Relaxed point defects in SiCu5AsS7 (P21)

Each is one defect in a periodic cell, named by the atoms that it adds and removes. Nearby atoms may have rearranged, and its site needn't be the most stable one. Unless it was free, the lattice is the bulk crystal's, which may come from another functional.

Cu in place of one Si atom (As8Cu41S56Si7, charge -1), loosely relaxed in r2SCAN:
112
Lattice="12.7215 0 -0.0236 3.1512 0 12.8744 6.3607 -12.1806 -0.0118" pbc="T T T"
Cu 16.412 -12.141 0.819
S 16.53 -9.854 0.82
S 5.845 -7.003 0.822
S 12.196 -6.949 0.822
S 10.174 -3.766 0.846
S 12.212 -0.9 0.796
S 10.184 -9.85 0.85
Si 5.821 -9.261 0.917
Si 12.213 -9.226 0.857
S 3.795 -3.804 0.861
Si 12.185 -3.169 0.911
S 5.78 -0.972 0.908
Cu 10.068 -12.15 0.977
Cu 3.708 -6.061 0.99
Cu 10.055 -6.031 0.959
Si 5.786 -3.098 0.974
S 13.206 -9.839 2.631
S 13.222 -3.735 2.649
Cu 13.195 -12.158 2.672
Cu 19.549 -12.122 2.661
S 6.864 -9.834 2.653
Cu 9.072 -9.084 2.707
Cu 15.392 -9.097 2.691
Cu 6.826 -6.05 2.697
Cu 13.201 -6.024 2.693
S 6.863 -3.779 2.668
Cu 2.699 -2.986 2.713
Cu 9.045 -2.972 2.708
S 8.989 -0.728 2.695
S 8.978 -6.838 2.772
S 15.333 -6.848 2.768
S 2.606 -0.743 2.8
Cu 12.096 -9.093 4.535
Cu 18.451 -9.1 4.544
S 5.76 -6.843 4.54
S 12.125 -6.831 4.525
S 12.125 -0.736 4.516
As 10.029 -12.166 4.61
As 16.37 -12.17 4.557
S 9.984 -9.931 4.587
S 16.345 -9.936 4.556
As 10.019 -6.071 4.603
As 16.379 -6.081 4.596
S 3.623 -3.842 4.589
S 9.984 -3.828 4.569
Cu 5.736 -2.999 4.56
Cu 12.09 -2.993 4.564
S 5.781 -0.743 4.553
Cu 13.207 -12.15 6.395
Cu 19.551 -12.149 6.381
S 6.885 -9.882 6.404
S 13.246 -9.88 6.381
S 8.98 -6.835 6.446
S 15.345 -6.848 6.438
Cu 6.831 -6.046 6.401
Cu 13.198 -6.048 6.392
S 6.887 -3.786 6.398
S 13.248 -3.788 6.389
Cu 15.382 -3.011 6.443
S 9.001 -0.745 6.445
Cu 9.02 -9.101 6.462
Cu 15.392 -9.122 6.454
Cu 9.03 -3.009 6.457
S 2.621 -0.746 6.468
As 12.218 -9.127 8.234
As 18.557 -9.132 8.229
As 5.856 -3.029 8.247
As 12.198 -3.032 8.238
Cu 10.155 -12.147 8.256
S 10.112 -9.882 8.318
S 16.464 -9.903 8.322
S 5.895 -6.885 8.277
S 12.255 -6.893 8.264
Cu 10.139 -6.078 8.275
Cu 16.507 -6.054 8.251
S 10.114 -3.823 8.304
S 16.476 -3.79 8.297
S 5.904 -0.774 8.29
S 12.254 -0.781 8.268
Cu 10.097 -0.029 8.299
Cu 13.299 -12.16 10.107
S 13.259 -9.883 10.074
S 19.605 -9.896 10.062
Cu 9.007 -9.086 10.148
Cu 13.18 -6.05 10.135
Cu 6.826 -6.042 10.137
S 6.886 -3.799 10.087
S 13.252 -3.806 10.058
Cu 8.998 -2.98 10.137
Cu 15.375 -2.997 10.13
S 9.038 -0.761 10.106
Cu 15.376 -9.054 10.158
S 9.017 -6.793 10.198
S 15.38 -6.758 10.168
S 15.407 -0.703 10.155
Cu 13.204 -0.006 10.179
Cu 12.166 -9.092 11.895
Cu 18.5 -9.06 11.866
Si 10.045 -6.173 11.933
Si 16.408 -6.21 11.921
Cu 5.797 -2.992 11.909
Cu 12.192 -2.963 11.899
S 12.089 -0.759 11.939
Si 3.713 -0.127 11.924
S 10.034 -10.049 12.02
S 16.383 -9.915 12.022
S 12.055 -6.81 12.002
S 18.428 -6.781 11.985
S 10.023 -3.941 12.04
S 16.386 -3.942 12.013
S 5.732 -0.707 11.998
Cu 9.986 -0.036 11.981

Cu in place of one Si atom (As8Cu41S56Si7, charge -2, atomic moments summing to 0.9 μB), relaxed in r2SCAN:
112
Lattice="12.7215 0 -0.0236 3.1512 0 12.8744 6.3607 -12.1806 -0.0118" pbc="T T T"
Cu 16.444 -12.151 0.829
S 10.188 -9.852 0.849
S 16.536 -9.856 0.817
S 5.845 -7.005 0.821
S 12.202 -6.955 0.824
S 10.182 -3.772 0.843
S 12.236 -0.912 0.804
Si 5.821 -9.266 0.919
Si 12.219 -9.236 0.851
S 3.798 -3.801 0.864
Si 12.188 -3.172 0.916
S 5.786 -0.978 0.898
Cu 10.074 -12.153 0.98
Cu 3.709 -6.057 0.992
Cu 10.063 -6.038 0.966
Si 5.791 -3.094 0.972
S 13.207 -9.841 2.629
Cu 13.204 -12.162 2.665
Cu 19.55 -12.124 2.674
S 6.867 -9.835 2.655
Cu 9.076 -9.087 2.704
Cu 15.395 -9.1 2.687
Cu 6.824 -6.052 2.698
Cu 13.203 -6.023 2.696
S 6.866 -3.78 2.668
S 13.226 -3.735 2.655
Cu 2.704 -2.982 2.717
Cu 9.049 -2.965 2.695
S 8.998 -0.721 2.68
S 8.977 -6.841 2.776
S 15.335 -6.85 2.77
S 2.61 -0.739 2.802
Cu 12.098 -9.099 4.536
Cu 18.443 -9.103 4.542
S 5.757 -6.845 4.543
S 12.121 -6.835 4.523
S 5.789 -0.739 4.547
S 12.113 -0.735 4.518
As 10.034 -12.174 4.614
S 9.987 -9.938 4.586
S 16.337 -9.947 4.559
As 10.017 -6.066 4.606
As 16.377 -6.078 4.6
S 3.626 -3.836 4.593
S 9.975 -3.823 4.566
Cu 5.738 -2.995 4.554
Cu 12.083 -2.99 4.56
As 9.99 -0.006 4.573
Cu 13.213 -12.147 6.396
Cu 19.532 -12.144 6.381
S 6.878 -9.88 6.404
S 13.244 -9.88 6.384
S 8.978 -6.838 6.446
S 15.342 -6.849 6.44
Cu 6.831 -6.04 6.403
Cu 13.192 -6.047 6.388
S 6.885 -3.782 6.399
S 13.243 -3.786 6.387
Cu 15.376 -3 6.439
Cu 9.017 -9.105 6.455
Cu 15.393 -9.123 6.458
Cu 9.032 -3.004 6.459
S 2.607 -0.738 6.467
S 9.003 -0.741 6.46
As 12.211 -9.127 8.235
As 18.554 -9.125 8.233
As 5.847 -3.026 8.245
As 12.196 -3.025 8.238
Cu 10.141 -12.148 8.258
S 10.104 -9.883 8.314
S 16.464 -9.903 8.327
S 5.895 -6.875 8.279
S 12.254 -6.891 8.264
Cu 10.138 -6.08 8.277
Cu 16.505 -6.053 8.252
S 10.113 -3.826 8.307
S 16.467 -3.79 8.295
S 5.884 -0.788 8.274
S 12.255 -0.784 8.274
Cu 10.099 -0.014 8.31
Cu 13.275 -12.16 10.094
S 13.254 -9.89 10.064
S 19.605 -9.894 10.062
Cu 13.177 -6.053 10.138
Cu 6.825 -6.04 10.14
S 6.878 -3.8 10.083
S 13.25 -3.81 10.056
Cu 8.991 -2.972 10.11
Cu 15.373 -2.995 10.132
S 9.017 -0.753 10.1
Cu 19.557 -12.165 10.161
Cu 9.01 -9.087 10.151
Cu 15.369 -9.056 10.163
S 9.02 -6.793 10.205
S 15.381 -6.76 10.175
S 15.41 -0.704 10.164
Cu 12.172 -9.093 11.889
Cu 18.499 -9.059 11.867
Si 10.046 -6.161 11.937
Si 16.41 -6.207 11.924
Cu 5.803 -2.987 11.907
Cu 12.198 -2.965 11.88
Si 3.721 -0.137 11.925
S 10.038 -10.051 12.024
S 16.385 -9.92 12.02
S 12.053 -6.81 12.006
S 18.429 -6.781 11.988
S 10.02 -3.934 12.036
S 16.391 -3.94 12.015
S 12.12 -0.757 11.956
S 5.738 -0.705 11.998
Cu 10.006 -0.052 11.965

Cu in place of one As atom (As7Cu41S56Si8, charge -4), loosely relaxed in r2SCAN:
112
Lattice="12.7215 0 -0.0236 3.1512 0 12.8744 6.3607 -12.1806 -0.0118" pbc="T T T"
S 16.529 -9.855 0.834
S 5.85 -7.023 0.816
S 12.205 -7.02 0.814
S 3.806 -3.804 0.834
S 10.17 -3.758 0.832
S 5.845 -0.924 0.823
S 12.211 -0.929 0.81
Cu 16.467 -12.125 0.938
S 10.16 -9.878 0.875
Si 5.831 -9.297 0.934
Si 12.171 -9.301 0.946
Si 5.81 -3.186 0.926
Si 12.19 -3.181 0.918
Cu 10.051 -12.166 0.984
Cu 3.72 -6.077 0.98
Cu 10.092 -6.025 0.955
S 6.893 -9.863 2.634
S 6.851 -3.758 2.644
S 13.227 -3.765 2.636
Cu 13.189 -12.152 2.695
S 13.207 -9.848 2.677
Cu 15.401 -9.11 2.73
Cu 9.079 -9.023 2.747
Cu 6.815 -6.035 2.692
Cu 13.202 -6.042 2.668
Cu 2.697 -2.953 2.695
Cu 9.039 -2.96 2.7
S 8.996 -0.726 2.735
Cu 13.293 -0.006 2.672
S 15.339 -6.866 2.759
S 8.98 -6.786 2.759
S 2.667 -0.755 2.81
S 5.77 -6.893 4.516
S 12.154 -6.794 4.529
S 5.803 -0.736 4.515
S 12.233 -0.715 4.527
Cu 10.063 -12.149 4.643
S 16.381 -9.966 4.574
S 9.962 -9.923 4.563
Cu 18.504 -9.154 4.552
Cu 11.995 -9.036 4.574
As 10.035 -6.05 4.608
As 16.389 -6.042 4.611
S 3.625 -3.758 4.573
S 10.012 -3.802 4.551
Cu 5.729 -2.952 4.646
Cu 12.109 -2.959 4.572
As 10.059 -0.035 4.617
Cu 13.127 -12.116 6.348
S 13.213 -9.865 6.346
Cu 19.645 -12.159 6.412
S 7.005 -9.909 6.367
Cu 15.36 -9.154 6.433
Cu 9.061 -9.038 6.371
S 15.33 -6.897 6.437
Cu 6.813 -6.076 6.379
Cu 13.212 -6.026 6.41
S 6.934 -3.84 6.358
S 13.271 -3.78 6.395
Cu 9.028 -2.969 6.418
S 8.984 -6.788 6.458
Cu 15.444 -2.961 6.451
S 2.66 -0.742 6.487
S 8.953 -0.729 6.466
Cu 10.172 -12.122 8.214
As 12.201 -9.123 8.226
As 18.534 -9.139 8.153
As 5.775 -2.988 8.168
As 12.206 -3.02 8.217
Cu 16.488 -12.158 8.254
S 10.091 -9.873 8.277
S 16.392 -9.908 8.329
S 5.889 -6.873 8.279
S 12.249 -6.859 8.268
Cu 16.483 -6.111 8.251
Cu 10.146 -6.033 8.283
S 16.373 -3.876 8.322
S 10.089 -3.777 8.291
S 12.233 -0.786 8.264
S 5.937 -0.699 8.299
S 19.593 -9.871 10.043
S 6.859 -3.769 10.032
Cu 19.561 -12.121 10.098
S 13.241 -9.856 10.137
Cu 9.022 -9.104 10.116
Cu 6.817 -6.016 10.143
Cu 13.188 -6.034 10.132
S 13.228 -3.785 10.084
Cu 9.004 -3 10.13
Cu 15.371 -2.987 10.136
Cu 13.182 -12.083 10.181
Cu 15.371 -9.105 10.17
S 9.011 -6.803 10.19
S 15.368 -6.818 10.197
S 9.009 -0.713 10.205
S 15.387 -0.702 10.171
Cu 12.13 -9.084 11.941
Cu 18.492 -9.1 11.859
Si 10.042 -6.225 11.923
Si 16.404 -6.235 11.921
Cu 5.777 -3.016 11.877
Cu 12.12 -2.984 11.884
Si 3.693 -0.16 11.931
Si 10.045 -0.156 11.937
S 10.018 -10.065 12.017
S 16.385 -10.068 12.041
S 12.059 -6.809 12.003
S 18.419 -6.825 11.979
S 10.011 -3.962 12.01
S 16.378 -3.969 12.009
S 5.702 -0.742 12.005
S 12.07 -0.716 11.988

Cu in place of one As atom (As7Cu41S56Si8, charge -2, atomic moments summing to 1.7 μB), loosely relaxed in r2SCAN:
112
Lattice="12.7215 0 -0.0236 3.1512 0 12.8744 6.3607 -12.1806 -0.0118" pbc="T T T"
S 16.532 -9.854 0.829
S 5.848 -7.014 0.814
S 12.207 -7.011 0.808
S 10.174 -3.753 0.836
S 5.84 -0.914 0.836
S 12.209 -0.915 0.812
Cu 16.447 -12.127 0.939
S 10.159 -9.867 0.857
Si 5.832 -9.284 0.934
Si 12.172 -9.288 0.933
Cu 10.09 -6.021 0.948
S 3.809 -3.786 0.866
Si 5.816 -3.173 0.939
Si 12.191 -3.173 0.916
Cu 10.023 -12.152 0.991
Cu 3.716 -6.058 0.984
S 6.887 -9.846 2.645
S 13.223 -3.748 2.643
Cu 19.631 -12.161 2.663
S 13.219 -9.851 2.658
Cu 15.406 -9.093 2.706
Cu 9.073 -9.01 2.717
Cu 6.817 -6.03 2.691
Cu 13.2 -6.026 2.666
S 6.86 -3.747 2.664
Cu 9.053 -2.97 2.707
Cu 2.699 -2.943 2.728
Cu 13.184 -12.156 2.751
S 8.977 -6.772 2.753
S 15.336 -6.848 2.764
S 2.641 -0.741 2.819
S 8.988 -0.729 2.757
S 9.989 -9.865 4.536
Cu 18.485 -9.125 4.548
S 5.763 -6.859 4.526
S 12.148 -6.79 4.52
S 5.738 -0.744 4.548
S 12.177 -0.712 4.521
Cu 10.009 -12.075 4.646
S 16.368 -9.949 4.562
Cu 12.057 -9.051 4.552
As 10.033 -6.054 4.599
As 16.382 -6.052 4.603
S 3.622 -3.802 4.59
S 9.996 -3.809 4.577
Cu 5.726 -2.957 4.596
Cu 12.1 -2.965 4.562
As 10.046 -0.007 4.608
Cu 13.174 -12.161 6.341
Cu 19.642 -12.165 6.391
S 6.949 -9.894 6.395
S 13.232 -9.886 6.37
Cu 9.066 -9.061 6.394
Cu 15.371 -9.122 6.424
S 15.341 -6.859 6.441
S 8.982 -6.794 6.443
Cu 6.818 -6.053 6.387
Cu 13.2 -6.038 6.403
S 6.883 -3.802 6.406
S 13.247 -3.794 6.396
Cu 9.007 -2.992 6.448
Cu 15.385 -3.007 6.459
S 2.648 -0.794 6.45
S 8.972 -0.735 6.455
As 12.195 -9.129 8.213
As 18.572 -9.138 8.185
As 5.837 -3.027 8.238
As 12.208 -3.019 8.221
Cu 3.759 -0.005 8.229
Cu 16.487 -12.154 8.267
S 10.103 -9.911 8.279
S 16.454 -9.895 8.296
S 5.899 -6.897 8.27
S 12.253 -6.881 8.266
Cu 16.507 -6.085 8.258
Cu 10.149 -6.046 8.268
S 10.106 -3.789 8.308
S 16.473 -3.832 8.305
S 5.891 -0.788 8.268
S 12.237 -0.786 8.256
S 19.603 -9.88 10.05
Cu 13.166 -12.128 10.125
Cu 19.553 -12.132 10.101
S 13.236 -9.879 10.078
Cu 9.03 -9.109 10.113
Cu 15.377 -9.103 10.137
Cu 6.826 -6.048 10.139
Cu 13.188 -6.041 10.13
S 6.883 -3.797 10.085
S 13.242 -3.79 10.072
Cu 9.017 -3.003 10.144
Cu 15.38 -3.003 10.121
S 9.024 -6.806 10.185
S 15.379 -6.809 10.185
S 9.005 -0.712 10.198
S 15.383 -0.713 10.169
Cu 12.146 -9.095 11.905
Cu 18.497 -9.095 11.865
Si 10.05 -6.225 11.924
Si 16.411 -6.229 11.918
Cu 5.792 -3.006 11.908
Cu 12.139 -2.987 11.879
Si 3.69 -0.151 11.932
Si 10.037 -0.146 11.939
S 10.019 -10.064 12.018
S 16.379 -10.061 12.023
S 12.066 -6.814 11.999
S 18.427 -6.82 11.985
S 10.022 -3.961 12.028
S 16.386 -3.966 12.01
S 5.706 -0.732 12.003
S 12.061 -0.717 11.992

Cu in place of one As atom (As7Cu41S56Si8, charge -3, atomic moments summing to 0.9 μB), loosely relaxed in r2SCAN:
112
Lattice="12.7215 0 -0.0236 3.1512 0 12.8744 6.3607 -12.1806 -0.0118" pbc="T T T"
S 16.528 -9.856 0.831
S 5.852 -7.019 0.817
S 12.207 -7.016 0.812
S 10.176 -3.756 0.837
S 5.848 -0.923 0.82
S 12.219 -0.923 0.819
Cu 16.463 -12.129 0.93
S 10.159 -9.876 0.863
Si 5.829 -9.292 0.934
Si 12.169 -9.297 0.941
S 3.816 -3.801 0.851
Si 5.82 -3.183 0.932
Si 12.194 -3.176 0.92
Cu 10.049 -12.167 0.967
Cu 3.718 -6.072 0.985
Cu 10.092 -6.024 0.953
S 6.89 -9.858 2.637
S 13.231 -3.756 2.641
Cu 13.195 -12.157 2.698
Cu 19.661 -12.175 2.671
S 13.199 -9.853 2.675
Cu 15.393 -9.113 2.72
Cu 9.071 -9.022 2.731
Cu 6.819 -6.038 2.697
Cu 13.201 -6.036 2.672
S 6.865 -3.76 2.651
Cu 9.051 -2.967 2.712
Cu 2.701 -2.949 2.717
S 9.001 -0.726 2.741
S 15.335 -6.869 2.762
S 8.982 -6.783 2.759
S 2.684 -0.745 2.803
Cu 18.498 -9.143 4.55
S 5.766 -6.877 4.527
S 12.148 -6.8 4.529
S 5.763 -0.757 4.488
S 12.205 -0.708 4.533
Cu 10.051 -12.104 4.636
S 16.373 -9.959 4.572
S 9.946 -9.889 4.567
Cu 12.011 -9.06 4.579
As 10.035 -6.052 4.609
As 16.384 -6.046 4.605
S 3.63 -3.783 4.582
S 10.004 -3.804 4.576
Cu 5.732 -2.963 4.615
Cu 12.108 -2.96 4.566
As 10.057 -0.02 4.606
Cu 13.144 -12.166 6.317
Cu 19.64 -12.139 6.414
S 6.99 -9.891 6.373
S 13.211 -9.892 6.372
Cu 15.355 -9.136 6.428
Cu 9.054 -9.027 6.39
S 15.34 -6.873 6.445
Cu 6.807 -6.063 6.389
Cu 13.207 -6.033 6.404
S 6.885 -3.81 6.405
S 13.263 -3.787 6.398
Cu 9.002 -2.982 6.441
Cu 15.399 -2.974 6.445
S 8.982 -6.774 6.461
S 2.644 -0.754 6.472
S 8.957 -0.729 6.451
Cu 10.123 -12.157 8.223
As 12.185 -9.127 8.22
As 18.534 -9.138 8.161
As 5.83 -3.016 8.23
As 12.211 -3.008 8.218
Cu 16.471 -12.148 8.257
S 10.091 -9.896 8.283
S 16.392 -9.898 8.323
S 5.901 -6.877 8.287
S 12.256 -6.872 8.268
Cu 16.508 -6.078 8.252
Cu 10.154 -6.036 8.283
S 10.106 -3.778 8.302
S 16.465 -3.825 8.298
S 5.886 -0.775 8.259
S 12.221 -0.776 8.259
S 19.593 -9.868 10.042
Cu 13.169 -12.124 10.116
Cu 19.559 -12.116 10.088
S 13.228 -9.878 10.091
Cu 9.021 -9.099 10.116
Cu 13.19 -6.037 10.132
S 6.878 -3.783 10.08
S 13.245 -3.787 10.073
Cu 9.017 -3.003 10.141
Cu 15.383 -2.999 10.118
Cu 15.361 -9.095 10.166
S 9.024 -6.8 10.19
S 15.379 -6.803 10.186
Cu 6.829 -6.032 10.156
S 9.004 -0.714 10.198
S 15.378 -0.709 10.177
Cu 12.143 -9.098 11.916
Cu 18.491 -9.099 11.86
Si 10.052 -6.226 11.927
Si 16.408 -6.23 11.921
Cu 5.786 -3.001 11.909
Cu 12.141 -2.986 11.88
Si 3.69 -0.153 11.932
Si 10.044 -0.154 11.932
S 10.016 -10.064 12.018
S 16.378 -10.066 12.031
S 12.067 -6.817 12.002
S 18.422 -6.824 11.986
S 10.026 -3.963 12.019
S 16.386 -3.966 12.011
S 5.704 -0.729 11.988
S 12.07 -0.716 11.983

Cu in place of one As atom (As7Cu41S56Si8, charge -1, atomic moments summing to 0.9 μB), loosely relaxed in r2SCAN:
112
Lattice="12.7215 0 -0.0236 3.1512 0 12.8744 6.3607 -12.1806 -0.0118" pbc="T T T"
S 16.543 -9.859 0.84
S 5.851 -7.014 0.818
S 12.209 -7.011 0.809
S 10.177 -3.752 0.839
S 5.848 -0.914 0.835
S 12.216 -0.91 0.819
Cu 16.445 -12.135 0.931
S 10.164 -9.874 0.857
Si 5.842 -9.282 0.94
Si 12.176 -9.285 0.926
Cu 10.09 -6.021 0.948
S 3.812 -3.785 0.867
Si 5.821 -3.176 0.937
Si 12.194 -3.174 0.916
Cu 10.027 -12.165 0.965
Cu 3.717 -6.058 0.982
S 13.226 -3.746 2.646
Cu 19.646 -12.168 2.661
S 6.899 -9.85 2.657
S 13.217 -9.859 2.654
Cu 15.4 -9.092 2.7
Cu 9.091 -9.014 2.723
Cu 6.821 -6.026 2.691
Cu 13.202 -6.024 2.664
S 6.86 -3.743 2.67
Cu 9.051 -2.973 2.708
Cu 2.694 -2.947 2.734
Cu 13.193 -12.173 2.762
S 8.979 -6.769 2.758
S 15.337 -6.846 2.764
S 2.666 -0.747 2.808
S 8.997 -0.731 2.762
Cu 12.065 -9.051 4.547
Cu 18.475 -9.12 4.543
S 5.764 -6.854 4.525
S 12.147 -6.786 4.518
S 5.716 -0.745 4.543
S 12.18 -0.718 4.523
As 16.41 -12.176 4.594
Cu 9.997 -12.073 4.635
S 9.998 -9.87 4.555
S 16.362 -9.942 4.559
As 10.033 -6.051 4.604
As 16.381 -6.063 4.6
S 3.624 -3.815 4.591
S 9.997 -3.81 4.577
Cu 5.72 -2.95 4.605
Cu 12.099 -2.969 4.564
Cu 13.18 -12.175 6.331
Cu 19.639 -12.164 6.396
S 6.936 -9.89 6.396
S 13.219 -9.896 6.369
Cu 9.062 -9.065 6.403
Cu 15.358 -9.122 6.42
S 15.341 -6.855 6.437
S 8.981 -6.79 6.445
Cu 6.818 -6.05 6.386
Cu 13.199 -6.04 6.403
S 6.883 -3.798 6.402
S 13.245 -3.795 6.394
S 2.648 -0.791 6.446
S 8.966 -0.739 6.449
Cu 9.006 -2.997 6.452
Cu 15.374 -3.004 6.46
As 12.186 -9.126 8.215
As 18.573 -9.134 8.195
As 5.831 -3.029 8.239
As 12.205 -3.022 8.223
Cu 3.745 -0.001 8.231
Cu 16.482 -12.154 8.262
S 10.091 -9.908 8.287
S 16.453 -9.891 8.287
S 5.897 -6.895 8.27
S 12.252 -6.881 8.265
Cu 16.505 -6.081 8.258
Cu 10.148 -6.045 8.27
S 10.103 -3.788 8.308
S 16.468 -3.826 8.303
S 5.875 -0.782 8.262
S 12.229 -0.783 8.256
Cu 13.164 -12.125 10.112
Cu 19.551 -12.133 10.098
S 13.237 -9.875 10.072
S 19.599 -9.881 10.057
Cu 9.022 -9.102 10.124
Cu 15.379 -9.1 10.132
Cu 6.826 -6.047 10.139
Cu 13.188 -6.04 10.129
S 6.882 -3.795 10.078
S 13.241 -3.789 10.069
Cu 9.015 -3.003 10.147
Cu 15.378 -3.004 10.125
S 9.023 -6.802 10.187
S 15.379 -6.806 10.183
S 9.003 -0.711 10.196
S 15.379 -0.713 10.172
Cu 12.151 -9.095 11.906
Cu 18.506 -9.094 11.882
Si 10.054 -6.226 11.925
Si 16.414 -6.23 11.917
Cu 5.797 -3.011 11.908
Cu 12.144 -2.989 11.882
Si 3.689 -0.143 11.934
Si 10.04 -0.141 11.935
S 10.022 -10.06 12.02
S 16.384 -10.058 12.018
S 12.07 -6.814 12
S 18.43 -6.819 11.987
S 10.026 -3.961 12.028
S 16.387 -3.966 12.009
S 5.705 -0.737 11.992
S 12.063 -0.718 11.989

Si in place of one S atom (As8Cu40S55Si9, charge -2), loosely relaxed in r2SCAN:
112
Lattice="12.7215 0 -0.0236 3.1512 0 12.8744 6.3607 -12.1806 -0.0118" pbc="T T T"
S 16.463 -9.838 0.645
S 5.842 -7.031 0.808
S 12.165 -6.975 0.825
S 5.837 -1 0.81
S 12.21 -0.904 0.8
Cu 16.419 -12.104 0.907
Si 5.764 -9.29 0.86
Cu 10.04 -6.055 0.93
S 3.801 -3.813 0.864
S 10.172 -3.776 0.85
Si 5.81 -3.206 0.945
Si 12.18 -3.164 0.917
Cu 10.075 -12.131 0.998
Si 12.091 -9.302 0.992
Cu 3.702 -6.083 0.971
S 10.06 -9.855 1.151
S 6.732 -9.852 2.645
Cu 15.424 -9.118 2.581
Cu 13.174 -12.118 2.662
Cu 19.541 -12.13 2.67
S 13.221 -9.824 2.7
Cu 6.794 -6.037 2.685
Cu 13.187 -6.02 2.663
S 6.86 -3.763 2.678
S 13.222 -3.729 2.655
Cu 2.699 -2.991 2.72
Cu 9.049 -2.966 2.692
S 8.98 -0.725 2.738
S 15.323 -6.858 2.751
S 8.944 -6.799 2.767
S 2.6 -0.752 2.807
Cu 8.868 -9.021 2.873
S 16.296 -9.93 4.508
S 5.747 -6.823 4.535
S 12.1 -6.811 4.497
S 5.764 -0.724 4.544
S 12.115 -0.734 4.526
As 10.014 -12.152 4.626
As 16.362 -12.157 4.581
S 9.978 -9.921 4.611
Cu 12.069 -9.06 4.573
Cu 18.383 -9.072 4.551
As 16.36 -6.07 4.583
As 10.001 -6.044 4.596
S 3.627 -3.832 4.59
S 9.982 -3.808 4.563
Cu 5.728 -2.977 4.574
Cu 12.094 -2.988 4.569
S 6.904 -9.878 6.328
Cu 13.18 -12.088 6.415
Cu 19.569 -12.138 6.372
S 13.196 -9.833 6.403
Cu 15.331 -9.069 6.387
Cu 9.015 -9.047 6.433
S 8.956 -6.802 6.432
S 15.326 -6.811 6.426
Cu 13.17 -6.056 6.37
Cu 6.816 -6.006 6.391
S 6.879 -3.75 6.419
S 13.253 -3.791 6.39
Cu 9.021 -2.983 6.444
Cu 15.387 -3 6.442
S 8.968 -0.727 6.437
S 2.641 -0.739 6.488
As 18.609 -9.139 8.141
S 16.52 -9.897 8.158
S 12.23 -6.944 8.216
Cu 16.53 -6.01 8.205
As 12.207 -3.034 8.23
Cu 16.503 -12.169 8.261
Cu 10.164 -12.097 8.294
S 10.067 -9.841 8.264
S 5.903 -6.891 8.253
Cu 10.141 -6.104 8.257
S 10.122 -3.851 8.258
S 16.499 -3.746 8.299
As 5.872 -2.951 8.281
S 12.277 -0.788 8.263
As 12.265 -9.228 8.425
S 5.941 -0.671 8.359
S 19.603 -9.869 10.018
Cu 15.868 -8.799 9.973
Cu 19.541 -12.118 10.137
S 15.38 -6.632 10.142
Cu 6.811 -6.066 10.138
Cu 13.124 -6.078 10.088
S 6.867 -3.822 10.102
S 13.244 -3.818 10.057
Cu 9.041 -3.19 10.127
Cu 15.372 -2.995 10.14
S 9.127 -0.935 10.137
Cu 13.419 -12.133 10.172
Cu 9.034 -9.117 10.153
S 9.01 -6.82 10.187
S 15.389 -0.703 10.185
S 14.083 -10.012 10.767
Cu 18.087 -9.061 11.559
Si 16.046 -10.089 11.874
Si 10.061 -6.264 11.916
Si 16.391 -6.22 11.937
Cu 5.784 -2.991 11.913
Cu 12.158 -3.045 11.878
Si 10.053 -0.189 11.888
Si 3.726 -0.131 11.927
S 10.097 -10.047 12.011
Cu 12.327 -9.169 12.024
S 12.069 -6.886 11.974
S 18.409 -6.81 11.979
S 16.379 -3.938 12.031
S 12.087 -0.79 11.997
S 5.736 -0.723 12.015
S 10.041 -4.019 12.054
